Relaxed structures from a DFT study of an adlayer of NH2 on Si-terminated IrSi(011) (axes b < a < c)

They can include metastable forms and reference structures, such as a clean host or a free molecule. Learned potentials proposed many of the starting structures, and made any amorphous part.

A slab (H32Ir48N16Si48), relaxed in rev-vdW-DF2 with the first 48 atoms held:
144
Lattice="13.176 0 0 -5.5698 11.9409 0 0 0 25" pbc="T T F"
Si 6.923 2.416 6
Si -0.296 2.818 6
Si 2.237 5.401 6
Si 8.194 5.803 6
Si -2.449 8.386 6
Si 3.507 8.788 6
Si 6.04 11.371 6
Si -1.179 11.774 6
Ir 0.398 0.6 6.788
Ir 4.62 2.107 6.788
Ir 8.888 3.585 6.788
Ir -0.066 5.092 6.788
Ir 4.201 6.571 6.788
Ir 8.423 8.078 6.788
Ir -0.485 9.556 6.788
Ir 3.737 11.063 6.788
Ir 6.696 0.194 7.05
Ir 10.963 1.672 7.05
Ir 2.009 3.179 7.05
Ir 6.277 4.657 7.05
Ir -2.677 6.164 7.05
Ir 1.59 7.643 7.05
Ir 5.812 9.15 7.05
Ir -3.096 10.628 7.05
Si 2.703 0.961 7.837
Si 8.66 1.364 7.837
Si 11.193 3.947 7.837
Si 3.973 4.349 7.837
Si 6.506 6.932 7.837
Si -0.713 7.334 7.837
Si 1.82 9.917 7.837
Si 7.777 10.319 7.837
Si 12.434 0.724 8.916
Si 5.215 1.126 8.916
Si 7.747 3.709 8.916
Si 0.528 4.111 8.916
Si 3.061 6.694 8.916
Si 9.018 7.096 8.916
Si -1.625 9.68 8.916
Si 4.331 10.082 8.916
Ir 10.131 0.415 9.704
Ir 1.222 1.894 9.704
Ir 5.444 3.401 9.704
Ir 9.712 4.879 9.704
Ir 0.758 6.386 9.704
Ir 5.025 7.864 9.704
Ir -3.929 9.371 9.704
Ir 0.339 10.849 9.704
Ir 7.489 1.47 9.879
Ir 2.798 4.46 9.901
Ir -1.886 7.436 9.895
Ir 6.605 10.434 9.903
Ir -1.368 2.97 9.982
Ir 7.12 5.941 9.963
Ir 2.424 8.919 9.994
Ir -2.26 11.903 9.971
Si 7.294 8.256 10.645
Si 2.622 11.232 10.647
Si 3.466 2.286 10.651
Si 9.493 2.619 10.667
Si -1.214 5.284 10.69
Si 4.816 5.602 10.654
Si 0.11 8.586 10.662
Si -4.561 11.579 10.675
Si -0.068 1.918 11.817
Si 5.997 2.232 11.777
Si 8.473 4.879 11.809
Si 1.308 5.209 11.807
Si 3.803 7.838 11.806
Si -3.338 8.178 11.815
Si -0.953 10.794 11.842
Si 5.103 11.183 11.82
Ir 6.769 0.003 12.408
Ir 1.474 7.555 12.428
Ir 4.125 1.052 12.512
Ir 10.68 1.487 12.496
Ir 2.095 2.965 12.521
Ir 6.025 4.47 12.476
Ir 7.924 7.032 12.534
Ir 5.891 8.931 12.467
Ir -3.372 10.427 12.5
Ir 8.219 2.682 12.62
Ir -0.576 4.078 12.581
Ir 3.561 5.653 12.613
Ir -2.593 5.941 12.561
Ir 3.188 9.956 12.567
Ir 7.346 11.653 12.621
Ir -1.111 8.548 12.66
Si 0.785 9.829 13.492
Si 8.646 0.563 13.833
Si 1.354 1.059 13.847
Si 5.271 6.971 13.832
Si 4.003 3.567 13.861
Si 9.837 3.997 13.857
Si 7.791 9.545 13.852
Si -0.815 6.611 14.237
N 4.635 1.903 14.395
N 10.884 2.494 14.386
N 6.295 5.478 14.354
N 1.033 6.992 14.441
N 8.364 7.886 14.424
N 3.685 10.85 14.429
N -3.153 11.514 14.367
H 5.646 1.796 14.55
N -0.376 4.82 14.566
H 9.36 7.755 14.633
H 4.695 10.758 14.593
H -2.17 11.609 14.646
H 11.866 2.488 14.708
H 7.281 5.49 14.667
H 1.664 6.221 14.695
H 0.551 4.589 14.938
H 10.316 1.995 15.096
H 5.747 4.983 15.082
H 1.255 7.788 15.053
H -3.667 11.007 15.112
H 4.125 1.5 15.194
H -1.075 4.373 15.17
H 7.799 7.487 15.187
H 3.151 10.423 15.198
N 0.865 9.878 15.285
N 0.749 1.686 15.407
N 9.268 4.657 15.407
N 8.479 1.206 15.501
N 3.94 4.185 15.547
N 4.96 7.563 15.475
H 4.378 8.4 15.528
N 7.659 10.222 15.513
H 7.885 2.023 15.647
H 0.977 10.832 15.639
H 7.074 11.059 15.568
H 3.379 5.018 15.729
H 9.825 5.451 15.749
H 1.29 2.476 15.768
N -1.533 7.032 15.814
H 0.059 9.457 15.755
H -1.957 7.96 15.859
H 0.602 1.01 16.162
H 9.104 3.998 16.173
H 4.658 6.885 16.179
H 7.343 9.555 16.224
H 8.456 0.582 16.309
H 3.891 3.536 16.335
H -0.983 6.875 16.664

A slab (H32Ir48N16Si48), relaxed in rev-vdW-DF2 with the first 48 atoms held:
144
Lattice="13.176 0 0 -5.5698 11.9409 0 0 0 25" pbc="T T F"
Si 6.923 2.416 6
Si -0.296 2.818 6
Si 2.237 5.401 6
Si 8.194 5.803 6
Si -2.449 8.386 6
Si 3.507 8.788 6
Si 6.04 11.371 6
Si -1.179 11.774 6
Ir 0.398 0.6 6.788
Ir 4.62 2.107 6.788
Ir 8.888 3.585 6.788
Ir -0.066 5.092 6.788
Ir 4.201 6.571 6.788
Ir 8.423 8.078 6.788
Ir -0.485 9.556 6.788
Ir 3.737 11.063 6.788
Ir 6.696 0.194 7.05
Ir 10.963 1.672 7.05
Ir 2.009 3.179 7.05
Ir 6.277 4.657 7.05
Ir -2.677 6.164 7.05
Ir 1.59 7.643 7.05
Ir 5.812 9.15 7.05
Ir -3.096 10.628 7.05
Si 2.703 0.961 7.837
Si 8.66 1.364 7.837
Si 11.193 3.947 7.837
Si 3.973 4.349 7.837
Si 6.506 6.932 7.837
Si -0.713 7.334 7.837
Si 1.82 9.917 7.837
Si 7.777 10.319 7.837
Si 12.434 0.724 8.916
Si 5.215 1.126 8.916
Si 7.747 3.709 8.916
Si 0.528 4.111 8.916
Si 3.061 6.694 8.916
Si 9.018 7.096 8.916
Si -1.625 9.68 8.916
Si 4.331 10.082 8.916
Ir 10.131 0.415 9.704
Ir 1.222 1.894 9.704
Ir 5.444 3.401 9.704
Ir 9.712 4.879 9.704
Ir 0.758 6.386 9.704
Ir 5.025 7.864 9.704
Ir -3.929 9.371 9.704
Ir 0.339 10.849 9.704
Ir 7.522 1.512 9.938
Ir 2.799 4.459 9.906
Ir 7.103 5.921 9.879
Ir -1.877 7.444 9.938
Ir -1.347 2.985 9.98
Ir 2.425 8.922 9.979
Ir 6.624 10.439 10.009
Ir -2.242 11.928 9.972
Si 4.823 5.603 10.638
Si 2.626 11.215 10.623
Si 3.443 2.298 10.707
Si 9.515 2.676 10.686
Si -1.228 5.29 10.732
Si 7.305 8.198 10.684
Si 0.132 8.57 10.697
Si -4.537 11.613 10.668
Si 0.043 1.908 11.843
Si 5.953 2.279 11.752
Si 8.515 4.915 11.837
Si 1.317 5.249 11.817
Si 3.8 7.847 11.812
Si -0.915 10.812 11.822
Si 5.088 11.298 11.817
Si -3.337 8.178 11.904
Ir 6.724 0.009 12.343
Ir 10.751 1.617 12.438
Ir 6.113 4.601 12.428
Ir -3.278 10.476 12.399
Ir 1.534 7.581 12.5
Ir 4.156 1.078 12.574
Ir 8.102 2.639 12.594
Ir -0.545 4.096 12.601
Ir 3.55 5.623 12.595
Ir -2.648 5.944 12.646
Ir 5.749 9.037 12.583
Ir 7.292 11.56 12.59
Ir 2.126 2.984 12.652
Ir 7.827 7.092 12.658
Ir -1.068 8.574 12.697
Ir 3.205 10.088 12.715
Si 8.81 0.482 13.485
Si 5.547 6.702 13.515
Si 8.024 9.339 13.488
Si 0.831 9.887 13.52
Si 4.266 3.678 13.875
Si -0.49 6.796 14.236
Si 1.869 1.264 14.269
N 10.871 2.615 14.349
Si 10.126 4.35 14.326
N 4.538 9.511 14.27
N -2.991 11.443 14.305
H 5.845 1.819 14.449
N 4.831 1.979 14.389
N 0.204 0.476 14.48
N 8.451 3.619 14.468
H 7.701 4.328 14.525
N -0.115 4.982 14.483
N 1.294 7.182 14.595
H -1.999 11.405 14.569
H 12.639 1.132 14.729
H 11.822 2.715 14.723
H 0.859 4.742 14.708
H 4.953 10.265 14.823
H 1.943 6.444 14.88
H 4.351 8.703 14.879
H 10.336 2.016 15.013
H -3.506 10.862 14.995
H 1.474 8.049 15.13
H 4.338 1.63 15.229
H -5.336 11.686 15.206
N 8.963 0.607 15.289
H 8.369 2.98 15.268
H -0.723 4.647 15.254
N 5.52 6.934 15.282
N 8.219 9.478 15.288
N 0.853 9.935 15.302
N 3.946 4.194 15.569
H 6.375 7.396 15.606
H -2.005 7.961 15.633
H 8.051 0.755 15.732
H 3.666 5.165 15.706
H 8.772 8.702 15.666
H 1.404 10.697 15.699
H 5.413 6.058 15.798
N -1.257 7.28 15.782
H 7.318 9.456 15.777
H -0.046 9.855 15.779
H 3.814 11.738 15.753
N 2.283 1.734 15.904
N 10.525 4.743 15.984
H 2.548 2.707 16.091
H -2.36 5.696 16.235
H 4.6 3.911 16.304
H -0.625 7.625 16.509
H 1.973 1.225 16.729
H 10.193 4.189 16.772

A slab (H32Ir48N16Si48), relaxed in rev-vdW-DF2 with the first 48 atoms held:
144
Lattice="13.176 0 0 -5.5698 11.9409 0 0 0 25" pbc="T T F"
Si 6.923 2.416 6
Si -0.296 2.818 6
Si 2.237 5.401 6
Si 8.194 5.803 6
Si -2.449 8.386 6
Si 3.507 8.788 6
Si 6.04 11.371 6
Si -1.179 11.774 6
Ir 0.398 0.6 6.788
Ir 4.62 2.107 6.788
Ir 8.888 3.585 6.788
Ir -0.066 5.092 6.788
Ir 4.201 6.571 6.788
Ir 8.423 8.078 6.788
Ir -0.485 9.556 6.788
Ir 3.737 11.063 6.788
Ir 6.696 0.194 7.05
Ir 10.963 1.672 7.05
Ir 2.009 3.179 7.05
Ir 6.277 4.657 7.05
Ir -2.677 6.164 7.05
Ir 1.59 7.643 7.05
Ir 5.812 9.15 7.05
Ir -3.096 10.628 7.05
Si 2.703 0.961 7.837
Si 8.66 1.364 7.837
Si 11.193 3.947 7.837
Si 3.973 4.349 7.837
Si 6.506 6.932 7.837
Si -0.713 7.334 7.837
Si 1.82 9.917 7.837
Si 7.777 10.319 7.837
Si 12.434 0.724 8.916
Si 5.215 1.126 8.916
Si 7.747 3.709 8.916
Si 0.528 4.111 8.916
Si 3.061 6.694 8.916
Si 9.018 7.096 8.916
Si -1.625 9.68 8.916
Si 4.331 10.082 8.916
Ir 10.131 0.415 9.704
Ir 1.222 1.894 9.704
Ir 5.444 3.401 9.704
Ir 9.712 4.879 9.704
Ir 0.758 6.386 9.704
Ir 5.025 7.864 9.704
Ir -3.929 9.371 9.704
Ir 0.339 10.849 9.704
Ir 7.52 1.508 9.936
Ir 2.798 4.454 9.903
Ir 7.106 5.921 9.879
Ir -1.881 7.443 9.938
Ir 2.417 8.897 9.91
Ir -1.351 2.981 9.977
Ir 6.619 10.436 10.007
Ir -2.243 11.928 9.962
Si 4.828 5.614 10.63
Si 2.617 11.2 10.614
Si 3.448 2.296 10.697
Si 9.508 2.672 10.686
Si -1.223 5.287 10.723
Si 7.286 8.202 10.702
Si 0.134 8.575 10.677
Si -4.536 11.611 10.656
Si 0.033 1.902 11.838
Si 5.946 2.3 11.761
Si 8.496 4.91 11.836
Si 1.319 5.236 11.801
Si -0.909 10.819 11.813
Si 3.863 7.901 11.87
Si -3.334 8.179 11.893
Si 5.087 11.262 11.852
Ir 6.704 0.038 12.351
Ir 10.75 1.598 12.426
Ir 6.111 4.618 12.442
Ir 1.557 7.588 12.444
Ir -3.251 10.487 12.387
Ir 4.14 1.086 12.567
Ir 8.105 2.622 12.599
Ir 2.111 2.978 12.625
Ir -0.546 4.101 12.599
Ir 3.549 5.633 12.562
Ir -2.67 5.926 12.601
Ir 3.152 10.114 12.607
Ir 7.314 11.554 12.575
Ir 7.829 7.104 12.668
Ir -1.056 8.559 12.693
Ir 5.764 9.07 12.717
Si 8.821 0.432 13.494
Si 8.102 9.334 13.498
Si 0.813 9.896 13.494
Si 5.542 6.726 13.558
Si 4.252 3.705 13.877
Si -0.395 6.85 14.248
Si 1.851 1.265 14.258
N 10.885 2.602 14.333
Si 10.145 4.34 14.3
N -2.981 11.462 14.303
N 4.787 1.993 14.378
N 0.2 0.45 14.479
H 5.8 1.836 14.464
N 8.472 3.603 14.466
H 7.721 4.309 14.528
N -0.089 5.025 14.457
N 1.397 7.192 14.563
H -1.991 11.43 14.575
H 12.62 1.085 14.739
H 11.839 2.697 14.7
H 0.881 4.766 14.687
H 2.038 6.443 14.843
N 5.398 9.568 14.776
H 5.421 10.596 14.766
H 10.352 2.001 15
H 4.406 9.348 14.956
H -3.5 10.865 14.982
H 1.62 8.057 15.08
H 4.277 1.656 15.214
H -0.705 4.7 15.227
H -5.326 11.645 15.193
N 8.999 0.58 15.292
H 8.4 2.966 15.268
N 5.458 6.822 15.319
N 8.297 9.484 15.277
N 0.916 9.944 15.264
N 3.938 4.28 15.532
H 4.064 5.291 15.659
H 5.687 7.769 15.651
H -1.861 8.032 15.703
H 8.862 8.719 15.658
H 7.343 9.384 15.667
H 1.409 10.746 15.654
H 3.858 11.71 15.748
H 8.109 0.759 15.766
H 6.016 6.121 15.809
N -1.159 7.297 15.802
H 0.087 9.71 15.81
N 2.273 1.765 15.89
N 10.57 4.753 15.947
H 2.413 2.764 16.067
H -2.341 5.716 16.186
H 4.419 3.794 16.294
H -0.537 7.511 16.586
H 1.94 1.262 16.711
H 10.249 4.208 16.746

A slab (H32Ir48N16Si48), relaxed in rev-vdW-DF2 with the first 48 atoms held:
144
Lattice="13.176 0 0 -5.5698 11.9409 0 0 0 25" pbc="T T F"
Si 6.923 2.416 6
Si -0.296 2.818 6
Si 2.237 5.401 6
Si 8.194 5.803 6
Si -2.449 8.386 6
Si 3.507 8.788 6
Si 6.04 11.371 6
Si -1.179 11.774 6
Ir 0.398 0.6 6.788
Ir 4.62 2.107 6.788
Ir 8.888 3.585 6.788
Ir -0.066 5.092 6.788
Ir 4.201 6.571 6.788
Ir 8.423 8.078 6.788
Ir -0.485 9.556 6.788
Ir 3.737 11.063 6.788
Ir 6.696 0.194 7.05
Ir 10.963 1.672 7.05
Ir 2.009 3.179 7.05
Ir 6.277 4.657 7.05
Ir -2.677 6.164 7.05
Ir 1.59 7.643 7.05
Ir 5.812 9.15 7.05
Ir -3.096 10.628 7.05
Si 2.703 0.961 7.837
Si 8.66 1.364 7.837
Si 11.193 3.947 7.837
Si 3.973 4.349 7.837
Si 6.506 6.932 7.837
Si -0.713 7.334 7.837
Si 1.82 9.917 7.837
Si 7.777 10.319 7.837
Si 12.434 0.724 8.916
Si 5.215 1.126 8.916
Si 7.747 3.709 8.916
Si 0.528 4.111 8.916
Si 3.061 6.694 8.916
Si 9.018 7.096 8.916
Si -1.625 9.68 8.916
Si 4.331 10.082 8.916
Ir 10.131 0.415 9.704
Ir 1.222 1.894 9.704
Ir 5.444 3.401 9.704
Ir 9.712 4.879 9.704
Ir 0.758 6.386 9.704
Ir 5.025 7.864 9.704
Ir -3.929 9.371 9.704
Ir 0.339 10.849 9.704
Ir 7.489 1.471 9.88
Ir 2.798 4.46 9.895
Ir -1.886 7.435 9.894
Ir 6.605 10.433 9.902
Ir -1.365 2.972 9.99
Ir 7.118 5.94 9.962
Ir 2.426 8.921 9.994
Ir -2.262 11.9 9.968
Si 3.47 2.283 10.645
Si 7.294 8.256 10.644
Si 2.622 11.235 10.649
Si 9.495 2.619 10.667
Si -1.213 5.284 10.691
Si 4.815 5.602 10.651
Si 0.112 8.585 10.659
Si -4.568 11.583 10.675
Si -0.063 1.927 11.839
Si 5.991 2.23 11.784
Si 8.466 4.877 11.803
Si 1.308 5.214 11.807
Si 3.804 7.846 11.806
Si -3.343 8.162 11.807
Si -0.952 10.795 11.834
Si 5.117 11.184 11.825
Ir 6.763 0.006 12.409
Ir 1.474 7.56 12.428
Ir 4.111 1.047 12.519
Ir 10.679 1.485 12.496
Ir 2.098 2.972 12.497
Ir 6.016 4.465 12.48
Ir 7.916 7.027 12.534
Ir 5.892 8.934 12.467
Ir -3.37 10.406 12.48
Ir 8.215 2.68 12.617
Ir -0.574 4.089 12.593
Ir 3.561 5.663 12.607
Ir -2.599 5.938 12.559
Ir 3.19 9.963 12.566
Ir 7.367 11.667 12.639
Ir -1.115 8.549 12.653
Si 0.782 9.829 13.489
Si 8.645 0.563 13.832
Si 1.467 1.025 13.841
Si 5.277 6.971 13.832
Si 7.794 9.542 13.847
Si 3.998 3.576 13.855
Si 9.817 4.008 13.857
Si -0.82 6.627 14.23
N -3.1 11.433 14.342
N 4.584 1.903 14.406
N 10.864 2.501 14.381
N 6.292 5.471 14.358
N 1.032 6.994 14.44
N 8.358 7.881 14.423
N 3.684 10.852 14.431
H 5.585 1.785 14.604
N -0.39 4.832 14.588
H 9.353 7.745 14.635
H 4.693 10.759 14.598
H -2.115 11.507 14.621
H 11.842 2.549 14.685
H 7.28 5.483 14.666
H 1.66 6.222 14.693
H 0.533 4.631 14.987
H 10.314 1.997 15.103
H 5.748 4.976 15.09
H 1.257 7.789 15.054
H -3.625 10.95 15.097
H 4.023 1.532 15.186
H -1.107 4.424 15.2
H 7.789 7.489 15.187
H 3.147 10.422 15.197
N 0.861 9.88 15.281
N 9.26 4.666 15.411
N 8.487 1.212 15.501
N 1.229 1.583 15.511
N 3.93 4.217 15.533
N 4.974 7.561 15.476
H 4.395 8.399 15.541
N 7.683 10.225 15.507
H 7.882 2.022 15.639
H 0.964 10.835 15.634
H 7.132 11.086 15.561
H 0.888 2.533 15.652
H 3.406 5.085 15.653
H 9.81 5.465 15.751
N -1.541 7.055 15.806
H -1.967 7.983 15.844
H 0.061 9.452 15.754
H 0.856 0.948 16.221
H 9.079 4.014 16.178
H 4.691 6.885 16.19
H 7.349 9.571 16.221
H 8.445 0.581 16.303
H 3.667 3.555 16.268
H -0.988 6.91 16.657

A slab (H40Ir48N20Si48), relaxed in rev-vdW-DF2 with the first 48 atoms held:
156
Lattice="13.176 0 0 -5.5698 11.9409 0 0 0 25" pbc="T T F"
Si 6.923 2.416 6
Si -0.296 2.818 6
Si 2.237 5.401 6
Si 8.194 5.803 6
Si -2.449 8.386 6
Si 3.507 8.788 6
Si 6.04 11.371 6
Si -1.179 11.774 6
Ir 0.398 0.6 6.788
Ir 4.62 2.107 6.788
Ir 8.888 3.585 6.788
Ir -0.066 5.092 6.788
Ir 4.201 6.571 6.788
Ir 8.423 8.078 6.788
Ir -0.485 9.556 6.788
Ir 3.737 11.063 6.788
Ir 6.696 0.194 7.05
Ir 10.963 1.672 7.05
Ir 2.009 3.179 7.05
Ir 6.277 4.657 7.05
Ir -2.677 6.164 7.05
Ir 1.59 7.643 7.05
Ir 5.812 9.15 7.05
Ir -3.096 10.628 7.05
Si 2.703 0.961 7.837
Si 8.66 1.364 7.837
Si 11.193 3.947 7.837
Si 3.973 4.349 7.837
Si 6.506 6.932 7.837
Si -0.713 7.334 7.837
Si 1.82 9.917 7.837
Si 7.777 10.319 7.837
Si 12.434 0.724 8.916
Si 5.215 1.126 8.916
Si 7.747 3.709 8.916
Si 0.528 4.111 8.916
Si 3.061 6.694 8.916
Si 9.018 7.096 8.916
Si -1.625 9.68 8.916
Si 4.331 10.082 8.916
Ir 10.131 0.415 9.704
Ir 1.222 1.894 9.704
Ir 5.444 3.401 9.704
Ir 9.712 4.879 9.704
Ir 0.758 6.386 9.704
Ir 5.025 7.864 9.704
Ir -3.929 9.371 9.704
Ir 0.339 10.849 9.704
Ir 2.793 4.444 9.888
Ir 6.617 10.446 9.905
Ir 7.488 1.484 9.97
Ir -1.368 2.963 10.009
Ir 7.117 5.951 10.003
Ir -1.863 7.462 9.959
Ir 2.434 8.946 9.984
Ir -2.268 11.909 9.999
Si 4.807 5.605 10.611
Si 3.441 2.301 10.699
Si 9.514 2.629 10.66
Si -1.188 5.286 10.686
Si 7.327 8.275 10.703
Si 0.132 8.608 10.729
Si 2.577 11.264 10.697
Si -4.566 11.59 10.705
Si 0.005 1.904 11.808
Si 5.913 2.18 11.802
Si 8.416 4.831 11.776
Si 1.321 5.232 11.77
Si 3.797 7.889 11.811
Si -3.343 8.183 11.836
Si -0.966 10.872 11.81
Si 5.131 11.245 11.805
Ir 6.102 4.537 12.42
Ir 1.495 7.481 12.384
Ir -3.27 10.435 12.412
Ir 10.808 1.696 12.475
Ir 8.101 2.562 12.535
Ir 10.427 5.848 12.48
Ir 5.905 9.029 12.471
Ir 3.22 10.053 12.549
Ir 4.024 1.091 12.578
Ir 2.024 3.017 12.606
Ir -0.588 4.09 12.585
Ir 3.57 5.582 12.562
Ir 7.812 6.976 12.627
Ir 7.375 11.664 12.69
Ir 1.127 11.889 12.69
Ir -0.996 8.666 12.816
Si 5.392 6.875 13.449
Si 10.327 3.76 13.726
Si 1.052 1.292 14.107
Si 3.845 3.718 14.202
Si 7.452 9.399 14.247
Si 0.093 10.311 14.211
Si 8.436 0.3 14.261
N 8.591 3.545 14.332
N -3.946 9.896 14.343
N 10.191 0.919 14.363
H 8.059 4.423 14.383
N -0.037 5.119 14.366
N -2.209 6.54 14.42
H 10.882 0.178 14.543
N 4.292 1.943 14.468
N 5.66 4.111 14.475
H 0.946 4.85 14.489
Si -0.301 6.947 14.481
N 1.538 7.236 14.469
H -2.707 7.409 14.616
N 3.485 10.535 14.582
N 7.921 7.642 14.685
H 5.231 1.705 14.802
H 6.234 3.337 14.822
H 2.191 6.492 14.75
H -3.278 9.245 14.778
H 1.828 8.127 14.903
H 4.441 10.347 14.905
H -3.908 10.779 14.886
H 3.567 1.522 15.081
H 10.337 1.644 15.079
H -0.588 4.687 15.124
H 5.843 4.941 15.056
H -2.439 5.839 15.149
H 2.804 9.922 15.077
H 8.418 2.949 15.159
N 5.267 6.896 15.239
H 7.201 7.129 15.219
H 8.813 7.507 15.166
H -2.653 11.883 15.244
N 2.072 0.551 15.365
N -0.037 2.037 15.393
N 10.925 3.748 15.416
N -1.168 10.985 15.352
H -1.41 3.139 15.553
H 4.441 6.404 15.598
N 1.148 9.708 15.6
H 5.318 7.835 15.652
N 7.928 1.015 15.833
N 3.249 4.33 15.778
N 6.735 9.859 15.824
H -0.486 1.262 15.902
H -1.462 10.187 15.933
H 6.549 10.859 15.928
H 2.274 4.117 15.994
H -0.713 11.62 16.023
H 6.934 0.947 16.054
H 0.587 2.472 16.088
H 10.252 3.662 16.178
N -0.456 7.307 16.238
H 0.544 9.082 16.156
H 1.352 10.514 16.202
H 1.732 0.553 16.325
H 3.816 4.104 16.602
H 8.468 0.753 16.663
H -1.303 7.023 16.729
H 7.244 9.549 16.66
H 0.354 7.07 16.814

A slab (H40Ir48N20Si48), relaxed in rev-vdW-DF2 with the first 48 atoms held:
156
Lattice="13.176 0 0 -5.5698 11.9409 0 0 0 25" pbc="T T F"
Si 6.923 2.416 6
Si -0.296 2.818 6
Si 2.237 5.401 6
Si 8.194 5.803 6
Si -2.449 8.386 6
Si 3.507 8.788 6
Si 6.04 11.371 6
Si -1.179 11.774 6
Ir 0.398 0.6 6.788
Ir 4.62 2.107 6.788
Ir 8.888 3.585 6.788
Ir -0.066 5.092 6.788
Ir 4.201 6.571 6.788
Ir 8.423 8.078 6.788
Ir -0.485 9.556 6.788
Ir 3.737 11.063 6.788
Ir 6.696 0.194 7.05
Ir 10.963 1.672 7.05
Ir 2.009 3.179 7.05
Ir 6.277 4.657 7.05
Ir -2.677 6.164 7.05
Ir 1.59 7.643 7.05
Ir 5.812 9.15 7.05
Ir -3.096 10.628 7.05
Si 2.703 0.961 7.837
Si 8.66 1.364 7.837
Si 11.193 3.947 7.837
Si 3.973 4.349 7.837
Si 6.506 6.932 7.837
Si -0.713 7.334 7.837
Si 1.82 9.917 7.837
Si 7.777 10.319 7.837
Si 12.434 0.724 8.916
Si 5.215 1.126 8.916
Si 7.747 3.709 8.916
Si 0.528 4.111 8.916
Si 3.061 6.694 8.916
Si 9.018 7.096 8.916
Si -1.625 9.68 8.916
Si 4.331 10.082 8.916
Ir 10.131 0.415 9.704
Ir 1.222 1.894 9.704
Ir 5.444 3.401 9.704
Ir 9.712 4.879 9.704
Ir 0.758 6.386 9.704
Ir 5.025 7.864 9.704
Ir -3.929 9.371 9.704
Ir 0.339 10.849 9.704
Ir 2.793 4.442 9.893
Ir -1.862 7.47 9.938
Ir 6.619 10.443 9.902
Ir 7.484 1.487 9.962
Ir 11.799 2.947 9.998
Ir 7.121 5.948 10.009
Ir 2.429 8.943 9.978
Ir -2.252 11.924 10.019
Si 4.816 5.596 10.616
Si 3.459 2.309 10.721
Si 9.496 2.634 10.651
Si -1.185 5.276 10.653
Si 7.329 8.269 10.685
Si 0.125 8.614 10.733
Si 2.559 11.274 10.728
Si -4.553 11.583 10.71
Si -0.009 1.879 11.792
Si 8.418 4.825 11.833
Si 1.294 5.211 11.773
Si 3.77 7.867 11.795
Si -3.353 8.232 11.824
Si -0.921 10.899 11.836
Si 5.116 11.19 11.788
Si 5.99 2.203 11.854
Ir 10.815 1.56 12.427
Ir 6.107 4.564 12.449
Ir -2.731 5.936 12.4
Ir 1.463 7.453 12.388
Ir 5.9 9.009 12.447
Ir -3.247 10.463 12.427
Ir 3.22 10.014 12.541
Ir 4.072 1.129 12.608
Ir 8.24 2.605 12.631
Ir 1.987 3.008 12.602
Ir -0.645 4.057 12.57
Ir 3.553 5.575 12.554
Ir 7.821 7 12.616
Ir 7.372 11.634 12.688
Ir -1.008 8.667 12.812
Ir 1.193 11.876 12.764
Si 10.233 3.744 13.417
Si 5.372 6.892 13.445
Si 0.944 1.334 14.134
Si 3.849 3.795 14.218
Si 7.476 9.464 14.223
Si 0.082 10.299 14.235
N 10.194 0.821 14.355
N -0.142 5.049 14.382
N -2.266 6.535 14.374
N -3.911 9.935 14.367
N 4.235 2.02 14.498
N 5.655 4.206 14.509
H 0.84 4.774 14.512
Si -0.382 6.892 14.488
N 1.454 7.167 14.466
H 10.88 0.084 14.552
Si 8.442 0.217 14.61
H -2.754 7.404 14.592
N 3.521 10.39 14.55
N 7.867 2.017 14.731
N 7.92 7.695 14.656
H 2.108 6.43 14.765
H -3.246 9.284 14.808
H 6.285 3.485 14.859
H 1.709 8.069 14.917
H 4.479 10.174 14.856
H -3.884 10.815 14.908
H 10.389 1.584 15.012
H 5.113 1.761 14.958
H 6.887 1.912 14.998
H -2.563 5.783 15.026
H 2.853 9.759 15.033
H 3.452 1.635 15.063
H -0.676 4.584 15.125
H 5.828 5.06 15.057
N 10.319 3.857 15.202
N 5.241 6.958 15.232
H 7.191 7.193 15.188
H 8.802 7.556 15.155
H 2.839 0.065 15.301
N -0.229 2.103 15.343
N -1.165 11.063 15.344
N 1.982 0.651 15.416
H 8.348 2.592 15.433
H 11.072 3.316 15.645
H 4.408 6.489 15.604
H 5.311 7.905 15.621
N 1.086 9.618 15.592
H 9.522 4.007 15.819
N 3.22 4.406 15.784
N 6.734 9.897 15.799
H 12.491 1.341 15.863
H -1.506 10.294 15.939
H 6.569 10.897 15.934
H 2.261 4.128 16.003
H -0.643 11.659 16.003
H 0.348 2.58 16.05
N -0.553 7.235 16.24
H 0.45 9.036 16.155
H 1.364 10.421 16.176
N 8.207 0.065 16.388
H 1.626 0.633 16.371
H 3.798 4.208 16.608
H 7.222 9.55 16.633
H -1.406 6.959 16.726
H 0.254 7.048 16.837
H 3.156 11.298 16.907
H 8.045 0.883 16.971
